Relaxed structures from a DFT study of Sc in place of Hf at the 180° domain wall on (100) in polar orthorhombic (Pca21) HfO2

They can include metastable forms and reference structures, such as a clean host or a free molecule. Learned potentials proposed many of the starting structures, and made any amorphous part.

The defect with the wall at one place (Hf63O128Sc, charge -1), relaxed in r2SCAN+rVV10:
192
Lattice="5.0433 5.0175 0 -5.0433 5.0175 0 0.0001 -0.3324 41.897" pbc="T T T"
O -1.27 3.899 0.119
O 3.773 3.899 0.119
O -3.832 6.082 0.513
O 1.211 6.082 0.513
Hf -0.205 2.414 1.132
Hf -0.205 7.431 1.132
Hf -2.684 4.727 1.472
Hf 2.359 4.727 1.472
O -1.02 5.819 2.102
O 4.023 5.819 2.102
O 1.083 3.362 2.501
O 1.083 8.38 2.501
O -1.448 3.387 2.727
O -1.448 8.405 2.727
O -3.468 5.737 3.21
O 1.575 5.737 3.21
Hf -0.196 4.742 3.757
Hf -0.196 9.759 3.757
Hf 2.336 2.379 4.09
Hf 2.336 7.397 4.09
O -0.911 1.39 4.659
O -0.911 6.408 4.659
O 1.074 3.743 5.134
O 1.074 8.76 5.134
O -1.446 3.748 5.335
O 3.598 3.748 5.335
O -3.416 6.404 5.843
O 1.627 6.404 5.843
Hf -0.191 2.375 6.382
Hf -0.191 7.393 6.382
Hf -2.709 4.713 6.713
Hf 2.334 4.712 6.713
O -0.888 5.693 7.251
O 4.156 5.693 7.251
O 1.083 3.336 7.761
O 1.083 8.353 7.761
O -1.442 8.353 7.95
O -1.442 3.336 7.95
O -3.414 5.687 8.46
O 1.63 5.687 8.46
Hf -0.183 4.691 9.002
Hf -0.182 9.708 9.002
Hf 2.336 2.359 9.335
Hf 2.336 7.376 9.335
O -0.896 1.357 9.867
O -0.897 6.375 9.867
O 1.077 3.713 10.377
O 1.077 8.73 10.377
O -1.44 3.705 10.579
O 3.603 3.705 10.579
O -3.425 6.363 11.052
O 1.618 6.362 11.052
Hf -0.184 2.323 11.627
Hf -0.183 7.34 11.626
Hf -2.714 4.689 11.959
Hf 2.329 4.688 11.959
O -0.938 5.676 12.507
O 4.105 5.676 12.507
O 1.086 3.311 12.981
O 1.086 8.328 12.981
O -1.433 3.292 13.213
O -1.434 8.31 13.213
O -3.54 5.735 13.608
O 1.504 5.735 13.608
Hf -0.149 4.635 14.249
Hf -0.149 9.652 14.249
Hf 2.334 2.313 14.582
Hf 2.334 7.33 14.582
O -1.313 5.963 15.208
O 3.731 5.963 15.209
O -3.791 3.774 15.591
O 1.253 3.774 15.592
O -1.246 3.506 15.826
O -1.246 8.523 15.826
O 1.313 1.309 16.192
O 1.314 6.327 16.193
Hf -2.326 4.963 16.871
Hf 2.718 4.963 16.871
Hf 0.161 2.639 17.202
Hf 0.161 7.656 17.203
O -1.502 1.551 17.793
O -1.503 6.569 17.794
O -3.602 3.99 18.203
O 1.442 3.99 18.205
O -1.077 3.965 18.436
O 3.967 3.965 18.435
O 0.947 1.599 18.895
O 0.947 6.615 18.896
Hf -2.319 2.594 19.494
Hf 2.724 2.594 19.494
Hf -4.853 4.96 19.827
Hf 0.191 4.955 19.828
O -1.614 5.93 20.354
O 3.426 5.928 20.352
O -3.596 3.572 20.833
O 1.448 3.569 20.842
O -1.067 3.57 21.042
O -1.069 8.588 21.036
O 0.901 0.912 21.543
O 0.903 5.926 21.542
Hf -2.329 4.916 22.118
Hf 2.712 4.916 22.118
Hf 0.183 7.603 22.445
Hf 0.184 2.587 22.465
O -1.637 1.6 22.944
O -1.634 6.617 22.947
O -3.604 3.945 23.455
O 1.446 3.951 23.482
O 3.966 3.947 23.644
O -1.081 3.945 23.661
O 0.883 1.579 24.176
O 0.873 6.608 24.168
Hf -2.343 2.577 24.735
Hf 2.718 2.571 24.737
Hf -4.864 4.892 25.073
Hf 0.184 4.925 25.097
O -1.651 5.878 25.568
O 3.396 5.891 25.562
O 1.432 3.501 26.1
O -3.588 3.557 26.063
O -1.078 3.523 26.282
O -1.09 8.554 26.251
O 0.857 0.854 26.811
O 0.895 5.861 26.796
Hf -2.37 4.864 27.343
Hf 2.697 4.875 27.323
Hf 0.173 2.546 27.675
Sc 0.141 7.546 27.672
O -1.644 1.554 28.188
O -1.71 6.56 28.199
O -3.603 3.925 28.75
O 1.432 3.899 28.719
O -1.087 3.901 28.898
O 3.934 3.916 28.904
O 0.84 1.56 29.448
O 0.875 6.553 29.45
Hf -2.37 2.517 29.916
Hf 2.703 2.519 29.913
Hf -4.869 4.842 30.253
Hf 0.178 4.867 30.265
O -1.654 5.839 30.823
O 3.382 5.84 30.821
O 1.436 3.485 31.339
O -3.611 3.474 31.356
O -1.089 3.476 31.519
O -1.083 8.492 31.517
O 0.871 0.803 32.054
O 0.865 5.818 32.068
Hf -2.346 4.839 32.539
Hf 2.698 4.842 32.536
Hf 0.179 2.508 32.872
Hf 0.18 7.527 32.884
O -1.642 1.51 33.441
O -1.643 6.527 33.441
O -3.6 3.861 33.965
O 1.443 3.858 33.959
O -1.083 3.864 34.14
O 3.96 3.865 34.14
O 0.877 1.51 34.665
O 0.879 6.529 34.67
Hf -2.336 2.484 35.164
Hf 2.704 2.483 35.162
Hf -4.851 4.819 35.498
Hf 0.192 4.817 35.496
O -1.629 5.812 36.066
O 3.414 5.812 36.067
O -3.595 3.45 36.575
O 1.448 3.45 36.573
O -1.072 3.45 36.77
O -1.073 8.467 36.77
O 0.908 0.783 37.257
O 0.907 5.799 37.258
Hf -2.334 4.819 37.787
Hf 2.708 4.818 37.787
Hf 0.199 2.458 38.121
Hf 0.199 7.475 38.121
O -1.573 1.455 38.705
O -1.573 6.473 38.705
O -3.592 3.806 39.18
O 1.451 3.805 39.18
O -1.08 3.835 39.405
O 3.963 3.836 39.405
O 1.018 1.382 39.816
O 1.018 6.399 39.816
Hf -2.355 2.465 40.408
Hf 2.688 2.465 40.408
Hf -4.835 4.78 40.747
Hf 0.208 4.78 40.747
O -1.213 1.11 41.404
O -1.213 6.127 41.404
O 1.27 3.297 41.787
O 1.269 8.314 41.787

The defect with the wall at one place (Hf63O128Sc, charge -1), relaxed in r2SCAN+rVV10:
192
Lattice="5.0433 5.0175 0 -5.0433 5.0175 0 0.0001 -0.3324 41.897" pbc="T T T"
O -1.277 3.879 0.114
O 3.767 3.88 0.114
O -3.836 6.076 0.479
O 1.208 6.076 0.479
Hf -0.196 2.423 1.159
Hf -0.196 7.441 1.16
Hf -2.682 4.748 1.49
Hf 2.361 4.748 1.49
O -1.017 5.834 2.081
O 4.025 5.835 2.082
O 1.082 3.397 2.491
O 1.082 8.414 2.491
O -1.443 3.421 2.723
O -1.443 8.438 2.721
O -3.466 5.788 3.183
O 1.578 5.787 3.184
Hf -0.199 4.79 3.783
Hf 4.844 4.791 3.781
Hf 2.334 2.428 4.114
Hf 2.338 7.445 4.116
O -0.899 1.458 4.643
O -0.901 6.476 4.638
O 1.079 3.816 5.125
O 1.08 8.833 5.125
O -1.447 3.814 5.328
O 3.596 3.818 5.321
O -3.415 6.477 5.831
O 1.628 6.477 5.831
Hf -0.184 2.47 6.412
Hf -0.185 7.488 6.399
Hf -2.698 4.801 6.744
Hf 2.346 4.799 6.74
O -0.872 5.781 7.221
O 4.165 5.783 7.235
O 1.09 3.438 7.758
O 1.083 8.454 7.761
O -1.436 3.445 7.944
O -1.433 8.452 7.928
O -3.385 5.804 8.458
O 1.649 5.802 8.456
Hf -0.18 4.829 9.018
Hf 4.867 4.804 9.029
Hf 2.369 2.477 9.366
Hf 2.34 7.497 9.37
O -0.839 1.522 9.835
O -0.878 6.514 9.835
O -3.935 3.877 10.377
O 1.087 3.862 10.383
O 3.602 3.888 10.529
O -1.432 3.861 10.561
O -3.398 6.533 11.095
O 1.711 6.521 11.082
Hf -0.174 2.507 11.606
Sc -0.144 7.509 11.609
Hf 2.37 4.824 11.938
Hf -2.697 4.836 11.958
O -0.855 0.812 12.467
O -0.892 5.817 12.483
O 1.078 3.482 13.001
O 1.09 8.513 13.031
O -1.432 3.459 13.176
O 3.589 3.514 13.211
O -3.391 5.849 13.721
O 1.656 5.836 13.715
Hf -0.184 4.884 14.182
Hf 4.865 4.852 14.205
Hf 2.344 2.539 14.545
Hf 2.326 7.55 14.542
O -0.875 1.545 15.097
O -0.865 6.574 15.104
O -3.966 3.909 15.64
O 1.081 3.907 15.623
O -1.447 3.916 15.787
O 3.602 3.909 15.813
O 1.648 1.566 16.343
O 1.646 6.583 16.34
Hf -0.184 2.547 16.809
Hf -0.183 7.564 16.829
Hf -2.708 4.876 17.161
Hf 2.334 4.876 17.162
O -0.881 0.858 17.718
O -0.882 5.871 17.718
O 1.071 3.524 18.244
O 1.072 8.542 18.25
O -1.446 3.519 18.413
O 3.597 3.522 18.421
O -3.397 5.873 18.954
O 1.643 5.874 18.953
Hf -0.19 4.902 19.441
Hf 4.853 4.907 19.442
Hf -2.715 2.567 19.782
Hf 2.328 2.566 19.782
O -0.884 1.586 20.337
O -0.884 6.602 20.336
O -3.97 3.943 20.859
O 1.073 3.943 20.858
O -1.45 3.945 21.035
O 3.593 3.945 21.037
O 1.63 1.599 21.562
O 1.63 6.616 21.561
Hf -0.19 2.586 22.066
Hf -0.19 7.603 22.065
Hf -2.719 4.915 22.4
Hf 2.325 4.915 22.4
O -0.905 0.905 22.961
O -0.905 5.922 22.961
O 1.064 3.567 23.47
O 1.064 8.584 23.47
O -1.453 3.569 23.669
O 3.591 3.569 23.669
O -3.433 5.927 24.151
O 1.61 5.928 24.151
Hf -0.195 4.956 24.691
Hf 4.848 4.955 24.691
Hf -2.729 2.591 25.024
Hf 2.315 2.591 25.024
O -0.952 1.598 25.607
O -0.952 6.616 25.607
O -3.972 3.964 26.072
O 1.071 3.964 26.072
O -1.447 3.986 26.303
O 3.596 3.987 26.303
O 1.494 1.547 26.709
O 1.494 6.565 26.709
Hf -0.165 2.638 27.315
Hf -0.166 7.656 27.315
Hf -2.724 4.963 27.646
Hf 2.32 4.963 27.646
O -1.322 1.31 28.31
O -1.322 6.327 28.31
O 1.239 3.504 28.68
O 1.239 8.522 28.68
O -1.26 3.772 28.918
O 3.783 3.772 28.918
O -3.739 5.964 29.293
O 1.305 5.963 29.293
Hf -2.342 2.312 29.936
Hf -2.341 7.33 29.936
Hf -4.9 4.636 30.268
Hf 0.143 4.636 30.268
O -1.51 5.735 30.896
O 3.533 5.735 30.896
O 1.426 3.291 31.292
O 1.426 8.309 31.292
O -1.093 3.315 31.531
O -1.093 8.332 31.531
O -4.108 5.679 31.992
O 0.935 5.679 31.992
Hf -2.336 4.689 32.561
Hf 2.707 4.689 32.561
Hf 0.176 2.32 32.891
Hf 0.176 7.338 32.891
O -1.62 6.359 33.458
O 3.423 6.359 33.458
O -3.612 3.705 33.924
O 1.431 3.705 33.924
O -1.087 3.708 34.139
O 3.957 3.708 34.139
O 0.899 1.351 34.63
O 0.9 6.368 34.63
Hf -2.345 2.361 35.188
Hf -2.345 7.379 35.188
Hf -4.867 4.691 35.515
Hf 0.176 4.691 35.515
O -1.623 5.699 36.058
O 3.421 5.699 36.058
O -3.608 3.341 36.553
O 1.435 3.341 36.553
O -1.09 3.347 36.768
O -1.09 8.365 36.767
O 0.903 0.693 37.23
O 0.903 5.711 37.23
Hf -2.344 4.73 37.812
Hf 2.699 4.73 37.812
Hf 0.186 2.361 38.142
Hf 0.186 7.379 38.142
O -1.585 1.372 38.695
O -1.585 6.39 38.695
O -3.613 3.737 39.161
O 1.43 3.737 39.161
O -1.093 3.759 39.4
O 3.95 3.759 39.399
O 1.016 1.314 39.79
O 1.016 6.332 39.79
Hf -2.377 2.416 40.435
Hf 2.667 2.416 40.435
Hf -4.86 4.74 40.767
Hf 0.183 4.74 40.767
O -1.211 1.09 41.394
O -1.211 6.108 41.394
O 1.267 3.28 41.774
O 1.267 8.297 41.774

The defect with the wall at one place (Hf63O128Sc, charge -1), relaxed in r2SCAN+rVV10:
192
Lattice="5.0433 5.0175 0 -5.0433 5.0175 0 0.0001 -0.3324 41.897" pbc="T T T"
O -1.268 3.899 0.117
O 3.775 3.899 0.117
O -3.83 6.084 0.506
O 1.213 6.084 0.506
Hf -0.205 2.415 1.139
Hf -0.205 7.432 1.139
Hf -2.685 4.729 1.479
Hf 2.359 4.729 1.479
O -1.02 5.818 2.094
O 4.023 5.819 2.095
O 1.082 3.362 2.497
O 1.082 8.38 2.497
O -1.448 3.39 2.725
O -1.448 8.407 2.725
O -3.47 5.739 3.203
O 1.573 5.739 3.203
Hf -0.197 4.741 3.765
Hf -0.197 9.759 3.765
Hf 2.335 2.379 4.098
Hf 2.335 7.396 4.098
O -0.912 1.391 4.653
O -0.912 6.409 4.653
O 1.073 3.744 5.13
O 1.073 8.761 5.13
O -1.447 3.746 5.333
O 3.596 3.746 5.333
O -3.419 6.402 5.837
O 1.624 6.402 5.837
Hf -0.192 2.376 6.39
Hf -0.192 7.394 6.39
Hf -2.709 4.714 6.721
Hf 2.334 4.714 6.721
O -0.889 5.693 7.246
O 4.154 5.693 7.246
O 1.082 3.335 7.758
O 1.082 8.353 7.757
O -1.443 3.338 7.949
O -1.443 8.356 7.949
O -3.416 5.689 8.455
O 1.627 5.689 8.455
Hf -0.183 4.69 9.011
Hf -0.183 9.708 9.011
Hf 2.336 2.359 9.343
Hf 2.336 7.376 9.344
O -0.897 1.359 9.863
O -0.898 6.375 9.863
O 1.077 3.714 10.376
O 1.077 8.731 10.374
O -1.441 3.704 10.579
O 3.602 3.704 10.578
O -3.427 6.362 11.048
O 1.616 6.36 11.047
Hf -0.184 2.324 11.636
Hf -0.185 7.341 11.636
Hf -2.714 4.691 11.968
Hf 2.328 4.689 11.968
O -0.939 5.676 12.504
O 4.103 5.676 12.502
O 1.084 3.312 12.982
O 1.085 8.329 12.977
O -1.434 3.294 13.214
O -1.436 8.31 13.212
O -3.543 5.738 13.604
O 1.5 5.737 13.604
Hf -0.149 4.634 14.261
Hf -0.15 9.65 14.257
Hf 2.33 2.312 14.595
Hf 2.335 7.328 14.591
O -1.315 5.963 15.207
O 3.728 5.96 15.204
O -3.793 3.773 15.584
O 1.25 3.775 15.597
O -1.247 3.505 15.83
O -1.251 8.522 15.823
O 1.31 1.31 16.194
O 1.31 6.325 16.187
Hf -2.328 4.961 16.882
Hf 2.714 4.961 16.881
Hf 0.16 2.638 17.226
Hf 0.157 7.652 17.203
O -1.508 1.552 17.791
O -1.508 6.569 17.796
O -3.61 3.986 18.188
O 1.441 3.993 18.216
O -1.082 3.967 18.445
O 3.965 3.968 18.427
O 0.945 1.593 18.904
O 0.939 6.617 18.892
Hf -2.333 2.603 19.501
Hf 2.729 2.598 19.505
Hf -4.864 4.945 19.833
Hf 0.186 4.976 19.857
O -1.624 5.929 20.366
O 3.424 5.942 20.36
O 1.433 3.548 20.848
O -3.586 3.605 20.808
O -1.086 8.596 21.025
O -1.075 3.565 21.056
O 0.912 5.912 21.547
O 0.874 0.903 21.567
Hf -2.367 4.899 22.111
Hf 2.7 4.912 22.092
Hf 0.172 2.583 22.439
Sc 0.138 7.584 22.44
O -1.637 1.587 22.964
O -1.703 6.592 22.976
O 1.429 3.933 23.48
O -3.605 3.958 23.513
O -1.089 3.937 23.668
O 3.933 3.951 23.674
O 0.84 1.595 24.214
O 0.88 6.584 24.213
Hf -2.37 2.552 24.683
Hf 2.701 2.554 24.681
Hf -4.87 4.879 25.02
Hf 0.176 4.903 25.032
O -1.655 5.874 25.592
O 3.379 5.876 25.591
O -3.614 3.511 26.123
O 1.433 3.522 26.107
O -1.092 3.51 26.285
O -1.085 8.527 26.282
O 0.867 0.839 26.824
O 0.86 5.854 26.837
Hf -2.348 4.875 27.307
Hf 2.696 4.877 27.303
Hf 0.175 2.545 27.64
Hf 0.176 7.564 27.651
O -1.651 1.55 28.204
O -1.651 6.568 28.204
O -3.603 3.898 28.736
O 1.44 3.895 28.73
O -1.085 3.903 28.901
O 3.958 3.904 28.9
O 0.864 1.549 29.44
O 0.866 6.568 29.445
Hf -2.34 2.519 29.927
Hf 2.7 2.519 29.925
Hf -4.859 4.855 30.268
Hf 0.184 4.854 30.266
O -1.652 5.834 30.819
O 3.392 5.834 30.82
O -3.602 3.48 31.348
O 1.441 3.48 31.346
O -1.078 3.475 31.516
O -1.079 8.492 31.516
O 0.876 0.804 32.054
O 0.875 5.82 32.055
Hf -2.339 4.839 32.547
Hf 2.704 4.839 32.547
Hf 0.186 2.507 32.887
Hf 0.186 7.525 32.886
O -1.638 1.512 33.435
O -1.638 6.53 33.436
O -3.595 3.862 33.961
O 1.448 3.862 33.961
O -1.078 3.863 34.137
O 3.965 3.863 34.137
O 0.883 1.51 34.661
O 0.884 6.527 34.661
Hf -2.333 2.485 35.171
Hf 2.711 2.484 35.171
Hf -4.847 4.819 35.505
Hf 0.196 4.819 35.505
O -1.625 5.811 36.06
O 3.418 5.811 36.06
O -3.592 3.449 36.571
O 1.451 3.449 36.57
O -1.069 3.452 36.767
O -1.069 8.469 36.767
O 0.912 0.785 37.25
O 0.912 5.802 37.25
Hf -2.332 4.818 37.795
Hf 2.711 4.818 37.794
Hf 0.201 2.457 38.128
Hf 0.201 7.474 38.128
O -1.57 1.458 38.697
O -1.57 6.475 38.697
O -3.59 3.808 39.176
O 1.453 3.807 39.176
O -1.078 3.835 39.402
O 3.965 3.835 39.402
O 1.022 1.38 39.808
O 1.022 6.398 39.808
Hf -2.354 2.467 40.415
Hf 2.689 2.467 40.415
Hf -4.834 4.782 40.754
Hf 0.21 4.782 40.754
O -1.211 1.112 41.396
O -1.21 6.13 41.396
O 1.272 3.298 41.783
O 1.272 8.315 41.783

The defect with the wall at one place (Hf63O128Sc, charge -1), relaxed in r2SCAN+rVV10:
192
Lattice="5.0433 5.0175 0 -5.0433 5.0175 0 0.0001 -0.3324 41.897" pbc="T T T"
O -1.272 3.896 0.119
O 3.771 3.896 0.119
O -3.835 6.088 0.494
O 1.208 6.088 0.494
Hf -0.191 2.437 1.142
Hf -0.191 7.454 1.142
Hf -2.675 4.76 1.474
Hf 2.368 4.76 1.474
O -1.019 5.856 2.094
O 4.024 5.856 2.094
O 1.085 3.415 2.496
O 1.085 8.433 2.496
O -1.439 3.436 2.729
O -1.439 8.454 2.729
O -3.463 5.802 3.196
O 1.58 5.802 3.196
Hf -0.196 4.812 3.765
Hf 4.847 4.812 3.765
Hf 2.336 2.446 4.098
Hf 2.336 7.464 4.098
O -0.904 1.472 4.652
O -0.904 6.49 4.652
O 1.079 3.832 5.129
O 1.079 8.849 5.129
O -1.448 3.836 5.331
O 3.596 3.836 5.331
O -3.419 6.498 5.84
O 1.624 6.498 5.84
Hf -0.187 2.487 6.389
Hf -0.187 7.504 6.388
Hf -2.703 4.816 6.722
Hf 2.34 4.816 6.722
O -0.888 5.809 7.242
O 4.156 5.809 7.241
O 1.08 3.46 7.761
O 1.08 8.477 7.761
O -1.44 3.462 7.945
O -1.44 8.479 7.945
O -3.402 5.819 8.461
O 1.641 5.819 8.461
Hf -0.186 4.84 9.008
Hf 4.857 4.84 9.007
Hf 2.337 2.499 9.346
Hf 2.337 7.516 9.346
O -0.879 1.524 9.853
O -0.88 6.542 9.854
O -3.961 3.883 10.378
O 1.082 3.882 10.378
O -1.442 3.876 10.562
O 3.601 3.877 10.561
O -3.41 6.547 11.074
O 1.633 6.546 11.073
Hf -0.182 2.528 11.632
Hf -0.181 7.546 11.632
Hf -2.705 4.857 11.965
Hf 2.337 4.857 11.965
O -0.894 0.839 12.473
O -0.893 5.856 12.474
O 1.077 3.501 12.994
O 1.078 8.518 12.992
O -1.44 3.514 13.194
O 3.603 3.511 13.192
O -3.425 5.873 13.663
O 1.619 5.872 13.663
Hf -0.183 4.893 14.257
Hf 4.858 4.894 14.255
Hf 2.326 2.527 14.59
Hf 2.331 7.545 14.591
O -0.934 1.544 15.117
O -0.941 6.558 15.117
O -3.958 3.909 15.594
O 1.084 3.908 15.599
O -1.435 3.925 15.832
O 3.606 3.925 15.823
O 1.503 1.484 16.225
O 1.499 6.497 16.215
Hf -0.148 2.589 16.888
Hf -0.15 7.604 16.872
Hf -2.711 4.909 17.218
Hf 2.331 4.908 17.213
O -1.318 1.26 17.817
O -1.312 6.277 17.827
O 1.251 3.446 18.216
O 1.246 8.459 18.198
O -1.253 3.717 18.45
O 3.794 3.72 18.433
O -3.729 5.907 18.817
O 1.31 5.913 18.8
Hf -2.338 2.266 19.501
Hf -2.318 7.279 19.501
Hf 0.154 9.587 19.83
Hf 0.162 4.6 19.85
O -1.514 5.665 20.421
O 3.543 5.683 20.413
O 1.43 3.21 20.828
O 1.459 8.284 20.801
O -1.091 8.278 21.035
O -1.076 3.253 21.067
O -4.122 5.618 21.534
O 0.96 5.611 21.504
Hf -2.353 4.611 22.107
Hf 2.713 4.624 22.085
Hf 0.179 2.259 22.433
Sc 0.147 7.261 22.433
O -1.683 6.289 23
O 3.423 6.301 22.985
O 1.431 3.642 23.459
O -3.602 3.675 23.502
O -1.079 3.647 23.668
O -1.102 8.683 23.675
O 0.859 1.312 24.205
O 0.901 6.3 24.197
Hf -2.366 2.293 24.684
Hf -2.339 7.311 24.68
Hf 0.175 4.635 25.024
Hf 0.174 9.627 25.016
O -1.639 5.626 25.596
O 3.396 5.627 25.594
O 1.437 3.281 26.1
O 1.434 8.285 26.119
O -1.093 3.268 26.288
O -1.086 8.283 26.285
O -4.173 5.624 26.819
O 0.863 5.622 26.829
Hf -2.344 4.653 27.306
Hf 2.7 4.655 27.301
Hf 0.179 2.314 27.638
Hf 0.18 7.333 27.65
O -1.654 6.353 28.207
O 3.389 6.353 28.206
O -3.607 3.691 28.732
O 1.436 3.688 28.725
O -1.083 3.697 28.899
O -1.084 8.716 28.898
O 0.868 1.35 29.439
O 0.871 6.368 29.443
Hf -2.343 2.334 29.926
Hf -2.346 7.351 29.924
Hf -4.864 4.664 30.266
Hf 0.18 4.662 30.264
O -1.647 5.658 30.817
O 3.397 5.659 30.819
O 1.442 3.312 31.345
O 1.443 8.329 31.347
O -1.083 3.307 31.517
O -1.084 8.324 31.517
O 0.871 0.645 32.052
O 0.869 5.661 32.053
Hf -2.339 4.692 32.546
Hf 2.703 4.691 32.546
Hf 0.185 2.353 32.886
Hf 0.185 7.37 32.886
O -1.646 1.373 33.436
O -1.647 6.391 33.436
O -3.603 3.731 33.958
O 1.44 3.73 33.958
O -1.08 3.733 34.136
O 3.963 3.733 34.136
O 0.883 1.385 34.661
O 0.884 6.403 34.661
Hf -2.341 2.375 35.169
Hf -2.341 7.392 35.169
Hf -4.856 4.703 35.504
Hf 0.187 4.704 35.504
O -1.625 5.711 36.06
O 3.418 5.711 36.06
O -3.595 3.355 36.57
O 1.448 3.355 36.569
O -1.079 3.358 36.769
O -1.079 8.376 36.769
O 0.902 0.699 37.249
O 0.902 5.717 37.249
Hf -2.336 4.745 37.795
Hf 2.708 4.745 37.794
Hf 0.197 2.38 38.128
Hf 0.197 7.398 38.128
O -1.58 1.388 38.705
O -1.58 6.406 38.705
O -3.603 3.755 39.171
O 1.44 3.755 39.171
O -1.084 3.776 39.402
O 3.959 3.776 39.402
O 1.018 1.337 39.807
O 1.018 6.354 39.807
Hf -2.367 2.43 40.418
Hf 2.676 2.43 40.418
Hf -4.852 4.753 40.75
Hf 0.191 4.753 40.75
O -1.209 1.102 41.407
O -1.209 6.119 41.407
O 1.272 3.295 41.78
O 1.272 8.313 41.78

The defect with the wall at one place (Hf63O128Sc, charge -1), relaxed in r2SCAN+rVV10:
192
Lattice="5.0433 5.0175 0 -5.0433 5.0175 0 0.0001 -0.3324 41.897" pbc="T T T"
O -1.271 3.898 0.116
O 3.773 3.898 0.116
O -3.833 6.082 0.506
O 1.21 6.082 0.506
Hf -0.208 2.413 1.139
Hf -0.208 7.431 1.139
Hf -2.688 4.726 1.479
Hf 2.355 4.726 1.479
O -1.022 5.816 2.093
O 4.021 5.816 2.093
O 1.078 3.361 2.498
O 1.078 8.378 2.498
O -1.453 3.387 2.723
O -1.453 8.404 2.723
O -3.473 5.737 3.204
O 1.57 5.737 3.204
Hf -0.202 4.74 3.764
Hf -0.202 9.758 3.764
Hf 2.329 2.378 4.098
Hf 2.33 7.396 4.098
O -0.915 1.393 4.65
O -0.915 6.41 4.65
O 1.066 3.744 5.132
O 1.066 8.761 5.132
O -1.454 3.748 5.329
O 3.589 3.748 5.329
O -3.421 6.404 5.84
O 1.622 6.404 5.84
Hf -0.199 2.377 6.388
Hf -0.199 7.395 6.388
Hf -2.716 4.712 6.721
Hf 2.327 4.711 6.721
O -0.89 5.688 7.24
O 4.153 5.688 7.24
O 1.073 3.334 7.761
O 1.073 8.352 7.761
O -1.453 3.335 7.94
O -1.453 8.352 7.939
O -3.413 5.685 8.464
O 1.631 5.685 8.464
Hf -0.193 4.692 9.006
Hf -0.193 9.709 9.006
Hf 2.331 2.359 9.345
Hf 2.33 7.377 9.345
O -0.887 1.373 9.847
O -0.887 6.391 9.847
O 1.07 3.721 10.381
O 1.07 8.739 10.381
O -1.45 3.716 10.556
O 3.593 3.717 10.555
O -3.406 6.38 11.078
O 1.637 6.38 11.077
Hf -0.194 2.342 11.626
Hf -0.194 7.359 11.627
Hf -2.714 4.68 11.966
Hf 2.329 4.68 11.966
O -0.884 5.653 12.463
O 4.158 5.655 12.463
O 1.073 3.296 12.995
O 1.074 8.313 12.995
O -1.45 3.304 13.175
O -1.451 8.321 13.172
O -3.417 5.651 13.686
O 1.628 5.651 13.688
Hf -0.19 9.671 14.25
Hf -0.189 4.652 14.252
Hf 2.328 2.324 14.585
Hf 2.331 7.342 14.586
O -0.898 1.327 15.088
O -0.9 6.344 15.085
O 1.07 3.681 15.608
O 1.07 8.701 15.609
O -1.448 3.668 15.812
O 3.594 3.672 15.801
O -3.43 6.327 16.277
O 1.61 6.327 16.276
Hf -0.192 2.288 16.882
Hf -0.192 7.311 16.869
Hf -2.722 4.656 17.217
Hf 2.322 4.658 17.207
O -0.941 5.642 17.73
O 4.096 5.638 17.731
O 1.077 3.279 18.212
O 1.075 8.289 18.213
O -1.445 8.27 18.43
O -1.443 3.263 18.452
O -3.553 5.711 18.833
O 1.499 5.698 18.838
Hf -0.157 4.603 19.494
Hf -0.155 9.603 19.502
Hf 2.335 2.282 19.828
Hf 2.31 7.293 19.854
O -1.334 5.913 20.438
O 3.749 5.944 20.449
O 1.231 3.736 20.825
O -3.785 3.771 20.812
O -1.273 8.489 21.033
O -1.256 3.463 21.075
O 1.312 1.283 21.438
O 1.329 6.297 21.424
Hf -2.358 4.912 22.108
Hf 2.707 4.922 22.082
Hf 0.143 2.595 22.424
Sc 0.127 7.603 22.427
O -1.501 1.495 23.046
O -1.537 6.5 23.06
O 1.435 3.931 23.434
O -3.594 3.96 23.483
O -1.075 3.911 23.684
O 3.948 3.931 23.678
O 0.922 1.562 24.16
O 0.957 6.552 24.173
Hf -2.348 2.539 24.685
Hf 2.726 2.536 24.669
Hf -4.858 4.888 25.008
Hf 0.185 4.915 25.021
O -1.615 5.886 25.622
O 3.425 5.888 25.617
O -3.603 3.515 26.102
O 1.443 3.527 26.078
O -1.081 3.513 26.292
O -1.073 8.526 26.283
O 0.896 0.848 26.805
O 0.889 5.863 26.821
Hf -2.336 4.87 27.308
Hf 2.709 4.87 27.3
Hf 0.184 2.54 27.633
Hf 0.184 7.559 27.645
O -1.632 1.54 28.211
O -1.631 6.558 28.213
O -3.597 3.89 28.727
O 1.446 3.886 28.719
O -1.078 3.897 28.904
O 3.965 3.898 28.901
O 0.879 1.539 29.433
O 0.88 6.558 29.438
Hf -2.332 2.513 29.926
Hf 2.708 2.513 29.924
Hf -4.853 4.852 30.265
Hf 0.19 4.851 30.264
O -1.641 5.832 30.821
O 3.403 5.831 30.822
O -3.597 3.477 31.343
O 1.446 3.477 31.341
O -1.073 3.471 31.517
O -1.074 8.489 31.516
O 0.884 0.802 32.051
O 0.883 5.818 32.053
Hf -2.334 4.835 32.546
Hf 2.709 4.835 32.546
Hf 0.19 2.503 32.886
Hf 0.19 7.52 32.885
O -1.632 1.507 33.436
O -1.633 6.525 33.436
O -3.592 3.858 33.959
O 1.451 3.857 33.958
O -1.075 3.859 34.137
O 3.968 3.859 34.137
O 0.888 1.505 34.66
O 0.888 6.522 34.66
Hf -2.33 2.481 35.171
Hf 2.714 2.481 35.17
Hf -4.845 4.815 35.504
Hf 0.198 4.816 35.504
O -1.623 5.808 36.06
O 3.42 5.808 36.06
O -3.59 3.446 36.57
O 1.453 3.446 36.569
O -1.068 3.449 36.767
O -1.068 8.466 36.767
O 0.913 0.782 37.25
O 0.913 5.799 37.25
Hf -2.331 4.815 37.794
Hf 2.713 4.815 37.794
Hf 0.202 2.453 38.128
Hf 0.202 7.471 38.128
O -1.571 1.455 38.697
O -1.571 6.473 38.697
O -3.591 3.805 39.175
O 1.453 3.805 39.175
O -1.078 3.833 39.401
O 3.965 3.833 39.401
O 1.021 1.378 39.808
O 1.021 6.395 39.808
Hf -2.355 2.466 40.414
Hf 2.688 2.465 40.414
Hf -4.835 4.779 40.754
Hf 0.208 4.779 40.754
O -1.212 1.11 41.395
O -1.212 6.128 41.395
O 1.269 3.295 41.783
O 1.269 8.313 41.783
